Relaxed structures: BiOI on BiTeCl

In the stack, the two sheets are strained by up to about 3% to share a cell.

The stack (Bi36Cl12I24O24Te12), relaxed in r2SCAN+rVV10:
108
Lattice="12.6738 0 0 -4.6424 14.9271 0 0 0 27.0211" pbc="T T F"
Te -0.087 2.468 7.014
Te 4.134 2.467 7.018
Te 8.357 2.473 7.016
Te 1.916 6.196 7.01
Te 6.136 6.198 7.01
Te 10.368 6.199 7.01
Te -0.302 9.933 7.011
Te 3.916 9.934 7.009
Te 8.147 9.939 7.008
Te -2.516 13.667 7.016
Te 1.703 13.668 7.018
Te 5.929 13.674 7.013
Bi 0.001 0.004 8.772
Bi 4.226 0.001 8.781
Bi 8.45 0.001 8.774
Bi 2.008 3.733 8.776
Bi 6.23 3.73 8.771
Bi 10.459 3.731 8.769
Bi -0.204 7.464 8.766
Bi 4.013 7.462 8.764
Bi 8.243 7.461 8.756
Bi -2.421 11.198 8.766
Bi 1.8 11.195 8.773
Bi 6.025 11.197 8.761
Cl -2.328 8.704 10.348
Cl 6.113 8.741 10.338
Cl 2.1 1.256 10.402
Cl 6.319 1.267 10.397
Cl 10.551 1.256 10.385
Cl -0.098 4.982 10.378
Cl 4.113 5.002 10.388
Cl 8.354 5.002 10.358
Cl 1.889 8.728 10.381
Cl -0.336 12.449 10.394
Cl 8.105 12.437 10.363
Cl 3.879 12.466 10.37
I 8.564 0.786 13.837
I -0.268 2.043 13.836
I 3.564 3.271 13.844
I -1.449 5.778 13.847
I 2.409 7.002 13.839
I 1.25 10.745 13.833
I 0.085 14.478 13.838
I 7.386 4.513 13.871
I 6.25 8.242 13.893
I -2.598 9.518 13.879
I 5.106 11.978 13.857
I -3.738 13.246 13.868
Bi 2.23 0.792 15.705
Bi 6.066 2.036 15.707
Bi 9.906 3.279 15.711
Bi 1.071 4.522 15.708
Bi 4.905 5.766 15.711
Bi 8.745 7.011 15.716
Bi -0.091 8.255 15.711
Bi 3.743 9.5 15.713
Bi 7.582 10.745 15.715
Bi -1.253 11.989 15.709
Bi 2.582 13.233 15.709
Bi 6.422 14.476 15.711
O 0.309 0.172 16.921
O 4.148 1.414 16.921
O 7.986 2.656 16.921
O -0.852 3.902 16.918
O 2.984 5.145 16.921
O 6.824 6.387 16.927
O -2.009 7.634 16.922
O 1.827 8.878 16.919
O 5.663 10.122 16.925
O -3.169 11.369 16.925
O 0.669 12.611 16.919
O 4.504 13.854 16.919
O 6.648 0.167 16.961
O 10.485 1.415 16.961
O 1.647 2.661 16.961
O 5.485 3.899 16.965
O 9.325 5.144 16.964
O 0.487 6.391 16.96
O 4.323 7.634 16.965
O 8.165 8.878 16.968
O -0.671 10.122 16.962
O 3.165 11.365 16.961
O 7.004 12.612 16.965
O -1.832 13.855 16.963
Bi 8.565 0.792 18.169
Bi -0.268 2.036 18.169
Bi 3.568 3.28 18.169
Bi 7.405 4.523 18.169
Bi -1.43 5.767 18.169
Bi 2.407 7.011 18.169
Bi 6.245 8.255 18.17
Bi -2.591 9.5 18.169
Bi 1.245 10.745 18.169
Bi 5.084 11.988 18.17
Bi -3.751 13.232 18.169
Bi 0.084 14.477 18.169
I 2.229 0.792 20.037
I 6.066 2.035 20.037
I 9.904 3.279 20.037
I 1.068 4.524 20.037
I 4.905 5.768 20.037
I 8.744 7.011 20.037
I -0.092 8.255 20.037
I 3.744 9.5 20.037
I 7.583 10.743 20.037
I -1.252 11.987 20.037
I 2.585 13.231 20.037
I 6.422 14.475 20.037
